Relaxed crystal structures

GdTa7O19 (P-6c2), relaxed in r2SCAN:
{"group": "P-6c2", "cell": {"a": 6.219, "c": 19.933}, "sites": [["Gd", "2a", 0, 0, 0], ["Ta", "2c", "1/3", "2/3", 0], ["Ta", "12l", 0.0268, 0.3338, 0.1559], ["O", "4g", 0, 0, 0.1315], ["O", "4h", "1/3", "2/3", 0.1669], ["O", "6k", 0.044, 0.2899, 0.25], ["O", "12l", 0.0969, 0.3809, 0.0563], ["O", "12l", 0.4205, 0.0871, 0.6534]]}
